Relaxed structures: Pnma ScAlO3(100) on F-43m InP(110)

2 cells of ScAlO3(100) on 3 of InP(110), with [010] along [1-1-2]; the film is strained by +3.5% and +0.4% in the plane and −1.0% along its normal. The learned potential PET-MAD placed the film on the substrate, for up to three pairs of terminations. DFT then relaxed up to 6 Å on each side of the interface, with the rest of the substrate held and the rest of the film rigid, and the same atoms of each slab alone.

The strained slab of Pnma ScAlO3(100) alone (28 Al, 84 O and 28 Sc atoms), relaxed in r2SCAN+rVV10:
140
Lattice="4.162 5.886 0 -8.3241 5.886 0 0 0 30.24" pbc="T T F"
O 1.635 3.239 6.563
O 3.534 5.925 6.56
O -2.527 6.181 6.563
O -0.628 8.868 6.56
O 0.742 5.883 7.05
O -3.42 8.826 7.05
Sc -3.127 4.206 7.202
Sc -7.289 7.149 7.202
O -0.583 2.405 7.488
Al 0.322 4.127 7.472
O -4.744 5.348 7.488
Al 2.258 6.864 7.472
Sc -0.874 7.03 7.475
Al -3.839 7.07 7.472
Al -1.903 9.807 7.472
Sc -5.036 9.973 7.475
O -2.919 2.368 8.334
O -1.328 4.618 8.336
O -7.081 5.311 8.334
O -5.49 7.561 8.336
O 1.164 3.883 9.041
O 2.768 6.145 9.037
O -2.998 6.826 9.041
O -1.394 9.087 9.037
Sc -1.01 2.71 9.602
Sc -5.172 5.653 9.602
O -0.387 6.68 9.668
O -4.549 9.623 9.668
Al -1.906 5.59 9.929
Al -6.068 8.533 9.929
Al 0.136 8.476 9.929
Al -4.026 11.419 9.929
O 0.706 1.494 10.079
O -3.457 4.437 10.079
Sc 1.251 5.523 10.315
Sc -2.911 8.466 10.315
O -2.503 2.101 10.968
O -0.939 4.318 10.97
O -6.665 5.044 10.967
O -5.101 7.261 10.97
O 1.669 3.557 11.521
O 3.25 5.782 11.522
O -2.493 6.5 11.521
O -0.912 8.725 11.522
Sc -2.9 4.042 12.203
Sc -7.062 6.985 12.203
O 0.693 5.92 12.305
O -3.47 8.863 12.305
Al 0.147 4.095 12.536
Al -4.015 7.038 12.536
Al 2.227 7.038 12.535
Al -1.935 9.981 12.535
O -0.398 2.269 12.764
O -4.56 5.212 12.764
Sc -0.966 7.092 12.862
Sc -5.129 10.035 12.862
O -2.958 2.411 13.546
O -1.377 4.634 13.548
O -7.12 5.354 13.546
O -5.539 7.577 13.548
O 1.205 3.882 14.107
O 2.784 6.105 14.107
O -2.957 6.825 14.107
O -1.378 9.048 14.107
Sc -0.969 2.679 14.791
Sc -5.131 5.622 14.791
O -0.398 6.684 14.89
O -4.56 9.627 14.89
Al -1.936 5.567 15.119
Al -6.098 8.51 15.119
Al 0.146 8.51 15.118
Al -4.015 11.453 15.118
O 0.691 1.508 15.35
O -3.471 4.451 15.35
Sc 1.261 5.513 15.451
Sc -2.901 8.456 15.451
O -2.493 2.087 16.133
O -0.912 4.31 16.132
O -6.655 5.03 16.133
O -5.074 7.253 16.132
O 1.669 3.557 16.693
O 3.25 5.782 16.694
O -2.493 6.5 16.693
O -0.912 8.725 16.694
Sc -2.9 4.042 17.375
Sc -7.062 6.985 17.375
O 0.693 5.92 17.477
O -3.47 8.863 17.477
Al 0.147 4.095 17.707
Al -4.015 7.038 17.707
Al 2.227 7.038 17.707
Al -1.935 9.981 17.707
O -0.398 2.269 17.936
O -4.56 5.212 17.936
Sc -0.966 7.092 18.034
Sc -5.129 10.035 18.034
O -2.958 2.411 18.718
O -1.377 4.634 18.719
O -7.12 5.354 18.718
O -5.539 7.577 18.719
O 1.231 3.873 19.269
O 2.796 6.09 19.27
O -2.931 6.816 19.269
O -1.366 9.033 19.27
Sc -0.96 2.67 19.929
Sc -5.122 5.613 19.929
O -0.415 6.697 20.151
O -4.577 9.64 20.151
Al -1.962 5.544 20.307
Al -6.124 8.487 20.307
Al 0.157 8.542 20.307
Al -4.005 11.486 20.307
O 0.679 1.51 20.567
O -3.483 4.453 20.567
Sc 1.309 5.48 20.633
Sc -2.853 8.423 20.633
O -2.476 2.044 21.201
O -0.878 4.306 21.203
O -6.638 4.987 21.201
O -5.04 7.249 21.203
O 1.62 3.573 21.91
O 3.208 5.821 21.908
O -2.542 6.516 21.91
O -0.954 8.764 21.908
O 0.866 5.793 22.749
O -3.296 8.736 22.749
Sc -2.996 4.112 22.759
Al -0.032 4.069 22.769
Al -4.194 7.011 22.769
Sc -7.158 7.055 22.759
Al 2.192 7.215 22.768
Al -1.97 10.158 22.768
Sc -0.744 6.932 23.041
Sc -4.906 9.875 23.041
O -0.446 2.306 23.193
O -4.608 5.249 23.193
O -1.346 4.951 23.693
O -5.508 7.894 23.693
O 0.922 8.161 23.689
O -3.24 11.104 23.689
